Relaxed structures: amorphous SiO2/HfO2 with an oxide layer of 75% Gd and 25% Nd

Each slab has the added oxide between SiO2 below and HfO2 above. Learned potentials melted, quenched and relaxed it. DFT then relaxed only its middle, for up to 12 steps.

A slab (Gd6Hf24Nd2O108Si24), relaxed in r2SCAN:
164
Lattice="10.5 0 0 0 10.5 0 0 0 29" pbc="T T F"
O 4.816 9.271 5.083
O 5.303 1.534 5.21
O 2.946 6.941 5.307
O 7.318 10.379 5.295
O 1.127 8.597 5.397
O 5.71 4.229 5.511
Si 5.718 0.02 5.657
O 1.994 0.681 5.727
O 5.503 6.865 5.791
Si 4.252 7.87 5.799
O 0.053 6.23 5.874
O 7.854 5.862 6.009
Si 1.434 7.113 5.992
O 9.991 10.393 6
Si 5.011 2.874 6.092
O 3.381 3.003 6.058
O 0.699 2.908 6.167
Si 1.025 9.971 6.226
Si 8.499 0.38 6.307
O 8.59 2.023 6.284
Si 6.28 5.552 6.298
Si 2.096 2.129 6.483
Si 9.253 5.872 6.842
Si 9.8 2.844 7.014
O 5.594 0.103 7.28
O 3.852 8.416 7.266
O 9.397 4.352 7.38
O 5.571 2.79 7.636
O 1.685 7.072 7.612
O 8.112 10.235 7.75
O 1.512 9.627 7.756
O 6.005 5.307 7.899
O 2.183 1.842 8.087
O 9.069 6.907 8.105
Si 2.499 8.381 8.148
O 10.091 1.973 8.351
Si 6.66 10.375 8.462
Si 5.738 3.947 8.775
Si 1.01 2.253 9.138
O 6.397 8.907 9.225
O 1.168 3.825 9.498
O 7.011 3.441 9.622
Si 9.356 6.56 9.693
O 2.744 8.503 9.717
O 4.577 4.254 9.843
O 6.411 0.663 9.9
O 0.451 6.312 9.888
O 8.645 5.228 10.332
O 4.622 6.87 10.428
O 0.911 1.445 10.516
Si 1.119 5.019 10.595
O 8.938 7.772 10.649
Si 6.2 9.682 10.654
Si 8.008 3.793 10.837
Si 4.207 5.387 10.933
Si 3.706 8.122 10.947
O 9.379 10.35 10.964
O 9.038 2.555 11.058
O 2.622 5.304 11.102
O 4.708 9.432 11.281
Si 10.019 1.264 11.388
Si 8.836 9.011 11.702
O 7.22 9.326 11.838
O 0.306 4.699 11.938
O 7.192 4.078 12.227
O 4.871 5.226 12.412
O 3.026 7.861 12.354
O 0.01 1.239 12.904
O 9.535 8.594 13.079
Si 6.345 5.116 13.189
Gd 9.521 6.093 13.329
O 7.243 6.46 13.29
Gd 0.931 3.225 13.496
Gd 3.95 9.302 13.738
O 2.975 3.364 14.025
O 9.286 3.931 14.168
O 2.461 0.166 14.395
O 8.435 1.342 14.711
O 5.827 4.843 14.707
Gd 3.403 5.362 14.702
O 1.135 5.595 14.675
O 5.977 9.589 14.675
Nd 10.488 10.267 14.922
Si 9.177 2.715 15.23
O 4.179 7.665 15.342
O 9.159 6.724 15.354
Gd 7.038 7.63 15.422
O 0.256 2.248 15.466
Hf 6.936 0.451 15.697
O 1.323 8.403 15.731
Nd 3.213 1.826 15.81
O 5.503 1.849 15.782
O 8.36 9.346 15.899
Hf 0.395 6.676 16.262
O 8.318 3.116 16.55
O 3.453 4.183 16.645
Hf 3.037 8.418 16.782
Gd 5.835 3.813 16.871
O 3.243 10.397 17.092
O 2.431 6.565 17.475
O 10.049 0.11 17.588
O 7.067 0.222 17.683
O 6.915 7.827 17.677
O 10.108 7.864 17.724
O 7.36 5.166 17.779
O 0.093 5.271 17.788
Hf 8.556 9.189 18.043
Hf 1.989 3.982 18.156
Hf 9.004 3.948 18.288
O 2.919 2.217 18.368
O 0.344 2.86 18.417
O 5.883 2.75 18.711
O 3.71 8.605 18.719
Hf 3.362 0.344 19.071
Hf 6.995 6.497 19.222
Hf 10.3 1.077 19.276
Hf 6.832 1.266 19.402
O 8.6 2.389 19.41
Hf 10.305 6.795 19.447
Hf 3.174 6.863 19.48
O 5.079 5.932 19.561
O 8.561 7.802 19.662
O 1.546 0.1 19.82
O 1.949 5.035 19.793
O 8.64 10.399 19.809
O 5.181 0.114 19.875
O 8.751 5.246 19.855
O 1.451 7.689 19.909
O 3.387 1.163 21.491
O 6.883 1.16 21.492
O 10.387 1.159 21.497
O 3.389 6.413 21.498
O 6.885 6.41 21.501
O 10.384 6.409 21.501
O 3.382 3.886 21.693
O 6.883 3.885 21.692
O 10.388 3.882 21.692
O 3.383 9.138 21.696
O 6.886 9.132 21.691
O 10.384 9.133 21.688
Hf 1.635 4.998 21.985
Hf 5.133 5 21.986
Hf 8.636 4.999 21.983
Hf 1.633 10.249 21.977
Hf 5.136 10.247 21.979
Hf 8.634 10.248 21.978
Hf 3.384 2.41 23.078
Hf 6.883 2.412 23.076
Hf 10.385 2.413 23.079
Hf 3.384 7.663 23.082
Hf 6.886 7.661 23.083
Hf 10.385 7.665 23.08
O 8.627 1.12 23.448
O 1.642 1.117 23.451
O 5.136 1.117 23.45
O 1.633 3.557 23.511
O 5.13 3.557 23.506
O 8.636 3.559 23.503
O 1.641 6.37 23.455
O 5.135 6.366 23.46
O 8.636 6.369 23.456
O 1.63 8.81 23.505
O 5.136 8.807 23.504
O 8.635 8.811 23.504

A slab (Gd6Hf24Nd2O108Si24), relaxed in r2SCAN:
164
Lattice="10.5 0 0 0 10.5 0 0 0 29" pbc="T T F"
O 3.835 1.949 5.102
O 5.42 7.312 5.101
O 4.566 9.791 5.184
O 4.214 4.76 5.349
O 7.179 9.641 5.262
O 2.009 0.063 5.535
O 2.869 7.014 5.64
O 0.617 8.298 5.593
O 9.753 10.49 5.594
Si 3.579 0.453 5.745
O 0.619 5.64 5.728
Si 5.799 8.831 5.667
Si 4.319 6.324 5.844
Si 3.627 3.347 5.948
O 7.817 1.751 5.951
Si 8.202 0.136 6.074
O 2.006 3.444 6.126
Si 0.658 9.84 6.09
O 9.778 3.491 6.236
Si 1.352 7.005 6.188
Si 0.667 4.243 6.558
Si 8.435 2.931 6.936
O 3.978 0.544 7.323
O 4.425 3.103 7.344
O 5.976 8.555 7.26
O 4.625 6.351 7.447
O 7.401 4.099 7.459
O 0.725 9.852 7.699
O 8.092 10.269 7.669
O 1.272 7.04 7.822
O 9.265 6.037 8.004
Si 4.677 1.736 8.182
O 0.771 4.534 8.157
O 8.822 2.155 8.303
Si 5.634 7.336 8.273
O 6.238 1.427 8.506
Si 7.936 5.247 8.484
Si 0.282 6.001 8.606
Si 7.788 0.97 8.717
O 6.863 6.361 8.723
Si 0.935 9.787 9.308
O 5.098 7.954 9.632
O 4.067 2.037 9.68
O 8.145 4.446 9.855
O 2.434 9.369 9.87
O 0.666 0.767 9.988
O 10.38 8.809 10.066
O 0.231 6.264 10.182
O 8.033 0.579 10.262
O 8.274 7.364 10.723
Si 9.826 7.474 10.841
Si 4.608 2.737 11.036
O 6.237 2.947 10.994
Si 7.406 4.106 11.225
O 4 4.278 11.348
Gd 6.274 7.796 11.372
Si 2.781 9.28 11.464
Si 0.703 0.931 11.605
O 6.429 5.339 11.741
Si 8.173 0.331 11.858
O 2.248 7.845 12.085
O 4.259 9.391 12.123
O 0.862 2.409 12.227
O 1.851 10.434 12.193
O 9.774 0.401 12.262
O 4.086 1.954 12.347
O 8.556 3.963 12.289
O 7.273 9.572 12.284
Si 4.946 5.138 12.41
O 10.199 7.381 12.447
O 4.622 6.677 12.606
O 7.6 1.482 12.866
Si 1.155 7.072 13.054
O 1.655 5.559 13.291
Gd 2.462 3.504 13.359
Nd 5.593 0.454 13.467
Gd 9.351 2.661 13.675
O 4.762 4.321 13.797
Gd 3.698 7.846 14.122
O 1.355 7.908 14.469
O 5.414 8.981 14.738
O 0.916 2.874 14.915
O 6.827 6.617 15.145
O 8.587 4.128 15.214
O 4.814 1.228 15.438
O 7.465 -0.001 15.491
Hf 8.466 5.949 15.831
O 3.998 6.427 15.769
Nd 5.423 4.645 15.972
O 8.995 7.931 16.03
Hf 6.873 8.633 15.992
Gd 0.427 9.171 16.046
O 9.809 1.189 16.117
Si 0.748 1.975 16.221
O 1.877 0.771 16.31
O 3.337 3.345 16.39
Hf 3.734 1.381 16.925
Hf 7.948 0.992 17.111
O 2.368 8.589 17.152
O 7.406 5.513 17.449
O 5.491 8.127 17.447
O 6.458 2.265 17.543
O 0.917 2.812 17.643
Hf 3.675 7.091 17.605
O 1.785 5.896 17.916
O 7.429 9.707 17.931
Hf 2.755 4.102 18.148
O 4.375 5.235 18.14
O 0.236 9.491 18.201
O 4.025 10.481 18.415
O 3.902 2.558 18.82
O 9.083 1.269 18.867
O 9.332 7.028 19.009
Hf 2.111 9.449 19.014
Hf 5.513 9.226 19.207
Hf 7.775 5.756 19.328
Hf 5.756 2.425 19.426
O 9.46 4.447 19.369
Hf 0.463 5.964 19.437
O 3.811 8.169 19.404
Hf 0.019 2.442 19.464
Gd 9.06 9.239 19.503
O 6.411 0.599 19.933
O 1.346 0.798 19.872
O 1.494 4.11 19.888
O 6.699 4.119 19.93
O 6.912 7.704 19.902
O 1.307 7.749 19.961
O 0.09 2.42 21.548
O 5.336 2.436 21.546
O 0.094 5.923 21.549
O 5.339 5.926 21.547
O 0.087 9.429 21.542
O 5.337 9.424 21.539
O 2.614 2.43 21.746
O 7.864 2.43 21.741
O 2.617 5.927 21.742
O 7.869 5.924 21.736
O 2.614 9.429 21.734
O 7.861 9.425 21.745
Hf 1.499 0.678 22.028
Hf 6.752 0.678 22.028
Hf 1.501 4.178 22.034
Hf 6.748 4.178 22.031
Hf 1.501 7.678 22.026
Hf 6.75 7.673 22.027
Hf 4.085 2.429 23.132
Hf 9.335 2.425 23.13
Hf 4.087 5.928 23.132
Hf 9.334 5.924 23.129
Hf 4.085 9.428 23.122
Hf 9.337 9.425 23.127
O 0.128 0.673 23.502
O 5.377 0.679 23.495
O 0.128 4.173 23.503
O 5.379 4.181 23.506
O 0.129 7.68 23.496
O 5.379 7.678 23.499
O 2.938 0.676 23.553
O 8.188 0.679 23.555
O 2.938 4.181 23.563
O 8.187 4.178 23.558
O 2.938 7.682 23.553
O 8.188 7.671 23.555

A slab (Gd6Hf24Nd2O108Si24), relaxed in r2SCAN:
164
Lattice="10.5 0 0 0 10.5 0 0 0 29" pbc="T T F"
O 3.696 0.195 5.098
O 1.957 2.213 5.136
O 0.95 10.071 5.185
O 6.264 9.827 5.298
O 7.103 7.134 5.471
O 8.821 9.131 5.481
Si 2.177 0.62 5.558
O 6.562 4.452 5.566
O 9.173 5.46 5.562
O 1.336 4.87 5.652
O 0.394 7.495 5.813
O 3.919 3.954 5.911
Si 7.304 8.705 5.926
Si 5.102 0.3 5.955
Si 2.313 3.588 6.002
Si 7.601 5.665 6.008
Si 10.387 9.056 5.969
O 5.554 1.892 6.074
Si 0.138 5.901 6.163
Si 5.445 3.518 6.368
O 2.238 0.575 7.167
O 4.855 10.169 7.439
O 2.057 3.175 7.55
O 6.982 8.707 7.54
O 10.259 9.547 7.512
O 7.612 5.646 7.631
O 0.058 5.784 7.777
O 5.776 3.847 7.958
Si 1.889 1.726 8.234
O 4.657 7.613 8.344
Si 5.565 8.991 8.304
O 0.335 1.472 8.63
O 2.101 7.144 8.711
Si 6.919 4.729 8.762
Si 10.296 10.442 8.84
Si 0.877 6.135 9.155
O 2.813 1.644 9.541
O 8.053 3.862 9.543
Si 3.482 7.481 9.492
O 8.902 0.043 9.694
O 6.062 9.348 9.805
O 5.957 5.393 9.883
O 0.905 9.813 9.86
O 1.352 4.836 9.954
O 3.553 8.983 10.23
O 0.048 7.052 10.276
O 3.678 6.451 10.698
Si 4.929 9.566 10.933
O 4.798 0.683 11.049
Si 3.418 1.498 11.014
Si 8.174 3.628 11.137
Si 8.79 0.496 11.243
Si 1.117 10.092 11.424
O 8.529 2.096 11.467
Si 6.044 5.496 11.504
O 3.678 2.9 11.714
Gd 2.582 4.881 11.691
O 9.325 4.547 11.786
O 6.927 6.747 11.789
Si 0.131 7.504 11.825
O 2.373 0.511 11.899
O 6.78 4.035 11.879
O 10.281 0.358 11.968
O 1.364 8.626 12.134
O 7.737 10.39 12.282
O 9.348 8.159 12.419
O 5.16 8.924 12.382
O 4.829 5.326 12.69
O 0.599 6.154 12.74
Si 9.807 5.176 13.189
Gd 7.295 8.272 13.17
O 2.532 3.851 13.834
Gd 4.672 2.872 13.907
Nd 3.364 9.216 13.867
O 10.425 3.919 14.033
Gd 8.321 1.156 14.108
O 8.735 5.943 14.073
Si 4.718 6.055 14.236
O 4.407 0.702 14.251
O 3.308 6.848 14.327
O 6.916 2.741 14.469
O 6.047 6.907 14.531
Si 1.32 3.596 14.825
O 7.073 10.073 15.061
O 4.869 4.751 15.197
Gd 7.211 4.849 15.271
O 1.21 2.121 15.466
O 1.589 9.119 15.47
O 9.49 0.112 15.643
Hf 5.472 0.332 15.917
Gd 1.69 6.804 16.012
O 4.472 9.161 16.034
O 1.488 4.514 16.188
Hf 0.821 0.267 16.25
O 4.841 2.226 16.368
O 8.655 4.285 16.657
Nd 8.438 9.025 17.27
O 2.161 1.057 17.635
O 3.048 7.415 17.564
O 6.737 7.449 17.638
O 0.172 7.204 17.678
O 10.175 1.924 17.844
Hf 1.432 3.089 17.785
Hf 4.868 8.36 17.933
O 0.18 9.763 17.901
O 6.154 10.155 17.897
O 7.024 2.291 18.062
Hf 5.116 3.17 18.057
Hf 8.782 3.433 18.344
O 5.906 4.906 18.305
O 3.216 3.272 18.55
O 0.224 4.391 18.704
Hf 1.729 8.605 18.67
O 3.607 9.634 18.849
O 8.501 10.164 19.213
Hf 10.14 6.191 19.434
Hf 6.81 6.343 19.38
Hf 10.289 0.667 19.513
Hf 6.927 0.856 19.452
Hf 3.02 0.971 19.482
O 8.392 4.983 19.512
O 5.003 1.796 19.729
O 8.549 7.447 19.818
O 5.208 7.528 19.81
O 1.338 2.135 19.902
O 8.581 2.05 20.003
O 1.3 7.287 19.997
O 1.464 10.108 20.004
O 3.219 0.92 21.574
O 6.724 0.921 21.574
O 10.222 0.92 21.575
O 3.227 6.171 21.574
O 6.728 6.17 21.571
O 10.224 6.169 21.573
O 3.228 3.448 21.774
O 6.729 3.449 21.771
O 10.227 3.448 21.772
O 3.227 8.699 21.768
O 6.725 8.698 21.766
O 10.227 8.698 21.769
Hf 1.476 2.336 22.06
Hf 4.979 2.338 22.059
Hf 8.477 2.336 22.06
Hf 1.477 7.587 22.056
Hf 4.976 7.587 22.054
Hf 8.476 7.586 22.053
Hf 3.228 4.922 23.161
Hf 6.729 4.926 23.159
Hf 10.227 4.922 23.16
Hf 3.225 10.174 23.159
Hf 6.725 10.171 23.158
Hf 10.225 10.173 23.159
O 1.474 0.968 23.533
O 4.973 0.969 23.53
O 8.475 0.969 23.535
O 1.478 6.217 23.529
O 4.979 6.219 23.528
O 8.476 6.221 23.532
O 1.476 3.776 23.588
O 4.98 3.778 23.585
O 8.478 3.779 23.585
O 1.476 9.027 23.581
O 4.976 9.027 23.582
O 8.474 9.028 23.578

A slab (Gd6Hf24Nd2O108Si24), relaxed in r2SCAN:
164
Lattice="10.5 0 0 0 10.5 0 0 0 29" pbc="T T F"
O 6.327 1.685 5.141
O 8.274 3.358 5.059
O 5.627 4.313 5.375
O 10.084 5.055 5.469
O 4.597 10.316 5.501
O 1.891 0.118 5.6
Si 6.782 3.162 5.631
O 0.167 2.249 5.774
Si 9.652 3.538 5.915
O 1.067 7.062 5.921
O 9.02 7.674 5.941
O 9.786 10.264 5.9
O 7.184 9.766 6.003
Si 5.993 0.391 6.069
O 3.271 8.268 6.141
O 3.303 5.57 6.216
Si 3.222 9.884 6.221
Si 0.534 0.724 6.303
Si 10.114 6.482 6.279
Si 8.67 9.215 6.431
Si 4.653 4.762 6.64
Si 2.508 6.942 6.633
O 6.888 3.154 7.259
O 4.352 3.371 7.477
O 9.363 3.619 7.499
O 5.704 0.952 7.592
O 5.41 5.811 7.606
O 3.261 10.345 7.773
O 0.81 0.624 7.933
O 9.987 6.098 7.871
Si 5.638 2.513 8.066
O 8.748 9.251 8.053
O 2.224 7.022 8.225
Si 9.175 4.836 8.537
O 6.569 7.898 8.551
Si 2.168 0.381 8.822
O 7.698 5.417 8.801
Si 6.348 6.304 8.806
Si 7.673 8.924 9.218
O 2.687 1.87 9.309
O 2.839 4.595 9.357
Si 3.18 6.194 9.445
O 5.836 2.787 9.623
O 4.872 6.337 9.817
O 9.83 4.433 9.917
O 6.799 10.142 9.856
O 2.068 9.928 10.104
Si 2.654 3.211 10.223
O 8.467 8.284 10.5
O 2.386 6.747 10.746
O 1.307 3.271 11.09
Si 5.463 2.814 11.199
Si 10.198 3.45 11.151
O 4.468 9.78 11.198
O 9.316 2.125 11.254
O 3.887 3.122 11.298
Si 6.003 10.282 11.264
Si 2.875 10.019 11.524
O 5.977 1.34 11.744
Si 8.044 8.201 12.066
O 6.255 3.831 12.157
O 2.545 0.827 12.319
Si 2.456 7.106 12.295
O 6.832 9.313 12.321
O 7.521 6.705 12.389
O 2.397 8.727 12.425
O 9.78 4.248 12.5
Gd 8.093 2.62 12.998
O 3.708 6.387 13.024
O 9.181 8.424 13.222
O 1.22 6.694 13.29
Gd 5.831 5.755 13.451
Nd 9.458 6.015 13.749
O 7.815 0.896 14.047
Gd 1.982 1.586 14.246
O 1.521 3.631 14.413
O 7.603 4.608 14.492
Gd 2.407 5.402 14.787
O 3.134 9.956 14.842
O 4.522 4.527 14.942
Gd 8.041 9.636 14.906
Nd 1.207 8.804 14.981
O 6.09 7.554 15.056
O 0.131 0.436 15.217
O 9.157 2.897 15.514
Hf 4.661 8.891 15.509
O 3.62 2.085 15.712
O 10.46 6.764 15.791
O 3.077 7.425 15.832
O 6.325 2.823 15.924
Si 4.706 3.262 15.893
Si 7.835 3.752 15.91
O 6.075 10.245 15.88
Hf 10.078 1.437 16.926
O 8.455 0.041 16.991
O 7.753 4.914 17.02
Hf 6.71 1.137 17.255
O 1.502 0.546 17.383
O 1.064 2.954 17.541
O 4.38 3.566 17.454
O 1.179 8.467 17.513
O 4.633 8.647 17.529
O 8.429 8.009 17.554
O 8.232 2.473 17.708
Gd 6.49 6.91 17.701
Hf 10.204 6.996 17.755
Hf 2.968 7.288 17.848
O 4.762 0.934 17.853
Hf 2.95 1.859 17.893
O 1.594 5.86 18.064
O 4.426 6.061 18.234
O 9.748 5.338 18.724
O 9.991 0.317 18.942
O 6.754 0.212 19.04
Hf 8.161 4.037 19.037
Hf 8.394 9.497 18.992
Hf 0.957 4.186 19.084
Hf 1.242 9.829 19.079
Hf 4.954 4.377 19.206
Hf 4.819 9.863 19.171
O 6.666 5.426 19.257
O 2.956 0.439 19.428
O 2.918 3.272 19.506
O 6.445 8.321 19.52
O 6.377 2.971 19.552
O 10.064 8.27 19.55
O 2.956 8.375 19.563
O 9.92 3.058 19.673
O 1.205 4.219 21.208
O 4.707 4.223 21.21
O 8.198 4.223 21.21
O 1.205 9.467 21.203
O 4.706 9.471 21.205
O 8.197 9.472 21.205
O 1.208 1.692 21.399
O 4.71 1.694 21.405
O 8.208 1.696 21.403
O 1.208 6.941 21.401
O 4.708 6.944 21.405
O 8.207 6.944 21.403
Hf 2.958 2.808 21.69
Hf 6.458 2.812 21.694
Hf 9.958 2.808 21.691
Hf 2.96 8.057 21.688
Hf 6.457 8.061 21.691
Hf 9.958 8.056 21.687
Hf 1.208 0.22 22.786
Hf 4.709 0.221 22.79
Hf 8.207 0.223 22.789
Hf 1.208 5.471 22.791
Hf 4.709 5.472 22.795
Hf 8.206 5.473 22.794
O 2.958 1.367 23.216
O 6.459 1.369 23.217
O 9.96 1.368 23.216
O 2.958 4.177 23.164
O 6.456 4.179 23.172
O 9.957 4.177 23.162
O 2.957 6.619 23.218
O 6.459 6.62 23.219
O 9.959 6.619 23.216
O 2.957 9.426 23.159
O 6.456 9.428 23.166
O 9.956 9.427 23.156

A slab (Gd6Hf24Nd2O108Si24), relaxed in r2SCAN:
164
Lattice="10.5 0 0 0 10.5 0 0 0 30" pbc="T T F"
O 10.432 10.447 5.438
O 2.629 0.649 5.539
O 0.204 5.222 5.536
O 7.85 9.579 5.562
O 0.784 2.546 5.717
O 2.8 4.302 5.656
O 8.093 5.905 5.727
O 5.471 4.987 5.768
O 6.049 7.687 5.921
O 9.876 7.841 5.89
O 5.212 10.276 5.935
Si 1.084 0.961 6.02
Si 1.238 4.073 6.117
Si 9.383 9.387 6.131
Si 6.55 6.152 6.234
Si 9.622 6.257 6.237
O 4.524 2.376 6.252
Si 6.425 9.243 6.319
Si 4.026 0.804 6.408
Si 4.257 4.004 6.351
O 1.032 0.646 7.608
O 1.184 4.244 7.729
O 9.28 9.691 7.737
O 6.723 6.075 7.829
O 3.598 0.367 7.941
O 4.113 4.438 7.909
O 9.85 6.064 7.856
O 6.734 9.429 7.921
Si 2.177 0.593 8.73
Si 0.467 5.274 8.749
Si 8.024 10.09 8.685
O 7.815 1.216 8.775
O 5.628 2.714 9.055
O 5.117 7.49 9.23
Si 4.68 3.978 9.325
Si 6.294 6.401 9.313
O 1.544 6.287 9.373
O 2.063 1.944 9.662
Si 6.953 2.134 9.76
O 1.984 9.904 9.802
O 10.236 4.404 9.905
O 5.591 5.101 9.951
O 8.094 9.688 10.273
O 7.379 6.729 10.45
O 7.916 3.217 10.494
O 3.631 3.718 10.526
O 5.014 9.62 10.492
Si 4.704 8.057 10.687
Si 1.776 6.958 10.835
O 10.297 0.223 10.938
O 3.161 7.735 10.918
O 6.256 1.403 11.027
Si 2.767 2.408 11.061
Si 9.225 4.027 11.09
O 0.625 8.131 11.053
Si 1.09 9.754 11.166
Si 5.124 0.341 11.494
O 3.741 1.163 11.46
Si 8.874 10.289 11.639
O 8.643 5.269 11.909
O 5.452 7.342 11.936
O 1.583 5.938 12.035
Si 6.89 6.352 12.056
O 9.865 3.121 12.294
O 2.238 2.908 12.473
O 6.14 4.977 12.549
O 8.165 0.88 12.564
O 1.685 10.026 12.63
O 9.291 9.132 12.726
Gd 9.919 6.914 12.787
Gd 6.919 2.871 12.967
Nd 3.723 4.761 12.976
O 5.355 10.385 12.998
O 7.697 7.194 13.173
O 4.901 2.844 13.612
Si 9.934 3.535 13.881
Gd 3.662 1.063 14.083
O 0.035 5.024 14.124
Nd 6.849 9.099 14.37
Gd 0.149 9.853 14.419
O 8.42 3.464 14.551
O 0.395 7.674 14.716
O 0.237 2.505 14.838
O 2.966 5.785 14.899
O 1.871 0.269 15.362
O 5.795 7.544 15.378
O 5.047 0.073 15.57
Hf 1.089 6.044 15.587
O 8.717 10.038 15.713
O 3.43 2.314 16.029
Hf 1.456 1.914 16.314
Gd 4.295 6.714 16.492
Gd 8.908 3.443 16.801
O 10.315 5.254 16.958
O 1.833 3.868 17.111
Si 4.964 10.373 17.145
O 2.068 6.767 17.323
O 10.171 1.377 17.385
O 3.806 9.254 17.582
O 6.371 9.64 17.573
Hf 8.503 10.479 17.598
O 7.603 1.76 17.819
O 4.274 4.873 17.76
Hf 3.644 2.931 17.944
O 4.886 1.213 18.121
O 7.707 4.553 18.222
O 0.585 8.652 18.241
O 2.101 1.572 18.268
O 8.357 8.531 18.288
Hf 1.244 5.165 18.542
Hf 2.415 8.508 18.773
O 5.125 7.094 18.887
O 10.294 3.473 19.157
Hf 6.548 8.407 19.244
Hf 0.466 1.386 19.34
Hf 6.51 2.015 19.514
O 10.242 6.231 19.481
O 9.636 10.42 19.538
O 5.074 3.379 19.582
Hf 9.783 8.197 19.596
O 2.584 3.915 19.671
Hf 4.443 5.32 19.712
Hf 8.78 4.69 19.767
O 2.565 6.702 19.792
O 6.955 10.464 19.888
O 1.939 10.169 19.962
O 7.898 6.98 20.115
O 7.873 3.023 20.544
O 6.024 8.574 21.294
O 5.858 5.505 21.351
O 0.626 8.364 21.416
O 0.786 1.66 21.464
O 6.1 1.68 21.625
O 0.889 5.091 21.581
O 3.366 5.184 21.627
O 3.288 8.646 21.568
O 3.305 1.528 21.713
Hf 2.465 3.392 21.855
O 8.56 4.884 21.917
Hf 2.259 6.846 21.874
Hf 2.177 10.342 21.938
Hf 7.292 10.341 21.861
Hf 7.501 6.711 22.044
O 8.536 8.736 22.088
O 8.611 1.252 22.513
Hf 7.412 3.189 23.003
Hf 4.775 8.619 22.982
Hf 10.139 5.07 23.101
Hf 4.895 5.32 23.136
Hf 10.197 8.411 23.139
Hf 4.827 1.432 23.235
Hf 10.372 1.732 23.234
O 4.051 3.397 23.305
O 1.136 3.396 23.381
O 0.945 6.822 23.443
O 6.124 7.148 23.419
O 6.07 10.155 23.431
O 3.632 6.937 23.472
O 3.521 10.279 23.544
O 9.005 6.762 23.562
O 0.544 10.307 23.587
O 9.223 3.342 23.943
O 6.583 4.675 23.923
O 6.353 2.123 24.243

A slab (Gd6Hf24Nd2O108Si24), relaxed in r2SCAN:
164
Lattice="10.5 0 0 0 10.5 0 0 0 29" pbc="T T F"
O 8.019 7.15 5.072
O 6.321 9.27 5.177
O 5.318 6.712 5.324
O 8.17 0.663 5.527
O 4.869 4.063 5.465
Si 6.573 7.713 5.65
O 5.598 1.404 5.699
O 0.346 6.641 5.719
O 3.066 2.214 5.877
Si 6.651 0.181 5.964
O 2.818 5.676 5.971
O 0.367 1.914 6.115
Si 4.449 5.534 6.064
Si 9.285 6.987 6.111
Si 4.62 2.615 6.197
O 8.524 3.012 6.296
Si 9.27 1.555 6.392
O 1.88 10.378 6.442
Si 1.857 1.486 6.674
Si 1.638 6.504 6.721
O 9.398 8.479 6.763
O 8.886 5.684 6.993
O 2.342 7.92 7.041
O 6.735 7.722 7.27
Si 8.494 4.187 7.409
O 6.513 10.289 7.562
O 9.37 0.597 7.716
O 4.791 5.529 7.66
Si 1.972 9.331 7.676
O 4.869 2.918 7.798
Si 9.541 9.507 8.019
O 7.057 4.287 8.109
O 1.124 5.967 8.188
O 2.27 1.735 8.262
O 9.59 3.572 8.437
Si 6.81 8.898 8.38
Si 5.484 4.293 8.454
O 0.569 9.319 8.512
O 3.149 9.835 8.668
O 2.89 4.542 9.019
O 8.31 9.032 9.008
Si 2.389 3.056 9.335
O 3.253 7.199 9.425
O 5.54 8.685 9.399
Si 2.161 5.972 9.472
Si 9.994 2.571 9.731
Si 3.931 8.669 9.685
O 10.422 1.026 9.879
O 0.979 3.215 10.088
O 5.355 4.288 10.051
O 3.405 2.577 10.544
Gd 1.878 0.477 10.662
O 8.827 2.742 10.804
O 1.418 5.957 10.889
O 3.436 9.254 11.087
Si 4.374 3.821 11.256
O 3.575 5.097 11.821
Si 8.649 2.8 12.404
O 5.161 3.103 12.428
Si 2.111 5.712 12.412
O 8.339 4.356 12.556
O 1.901 0.624 12.716
O 7.412 1.783 12.858
O 5.005 0.542 13.152
O 2.077 7.146 13.179
Si 5.808 1.89 13.296
O 1.52 4.488 13.279
O 9.802 2.215 13.388
Gd 3.521 9.427 13.359
O 6.714 6.059 13.494
O 9.382 6.674 13.474
Si 8.266 5.553 13.641
Nd 1.536 2.4 14.123
O 5.089 8.205 14.124
Si 5.922 6.949 14.615
Gd 0.293 7.805 14.613
O 5.949 2.361 14.853
Gd 8.523 1.069 15.043
O 8.457 4.728 15.067
O 2.035 9.366 15.226
O 9.301 9.44 15.329
O 3.214 1.209 15.527
O 4.951 5.992 15.508
O 7.161 7.33 15.635
O 6.827 10.467 15.977
O 0.392 2.638 16.24
O 0.228 6.339 16.321
Hf 5.204 1.186 16.395
Si 2.65 10.362 16.352
Gd 6.443 4.494 16.487
Hf 9.899 4.498 16.48
O 8.059 2.444 16.695
Hf 7.864 8.816 16.694
O 4.113 9.864 16.893
Gd 4.074 7.453 17.204
O 5.041 2.986 17.3
O 1.829 0.483 17.636
O 8.466 4.965 17.728
O 2.006 8.525 17.857
O 5.551 5.798 18.041
O 6.186 8.479 17.978
O 8.806 10.323 18.046
O 2.405 6.091 18.105
O 9.148 7.835 18.097
O 0.408 4.239 18.305
Hf 0.604 7.175 18.293
O 5.899 0.915 18.355
Hf 0.886 2.152 18.361
Hf 7.879 1.583 18.486
O 2.542 2.99 19.117
O 9.575 2.425 19.211
O 7.23 3.233 19.471
Hf 2.142 9.753 19.547
Nd 4.97 3.011 19.63
Hf 8.937 4.383 19.586
Hf 2.158 4.876 19.593
Hf 5.897 6.809 19.628
O 4.283 8.22 19.58
Hf 5.676 9.773 19.573
Hf 8.964 9.175 19.72
O 0.455 8.553 19.838
O 0.805 0.682 19.973
O 3.92 0.381 20.1
O 0.382 5.851 20.085
O 7.52 0.336 20.185
O 4.044 5.433 20.184
O 7.512 5.724 20.203
O 7.217 8.329 20.168
O 2.201 4.426 21.765
O 5.696 4.428 21.767
O 9.206 4.43 21.767
O 2.196 9.678 21.759
O 5.706 9.679 21.76
O 9.2 9.68 21.76
O 2.205 1.706 21.948
O 5.699 1.707 21.953
O 9.202 1.706 21.953
O 2.202 6.952 21.957
O 5.701 6.954 21.955
O 9.199 6.955 21.955
Hf 0.452 0.587 22.24
Hf 3.951 0.588 22.238
Hf 7.45 0.589 22.241
Hf 0.45 5.836 22.25
Hf 3.951 5.835 22.25
Hf 7.45 5.838 22.247
Hf 2.203 3.171 23.346
Hf 5.7 3.171 23.348
Hf 9.204 3.171 23.346
Hf 2.201 8.422 23.344
Hf 5.702 8.423 23.344
Hf 9.201 8.426 23.345
O 0.455 4.464 23.724
O 3.946 4.462 23.723
O 7.451 4.465 23.718
O 0.45 9.716 23.715
O 3.948 9.712 23.706
O 7.453 9.718 23.716
O 0.454 2.022 23.766
O 3.951 2.018 23.773
O 7.45 2.024 23.769
O 0.449 7.274 23.772
O 3.953 7.272 23.776
O 7.449 7.275 23.773
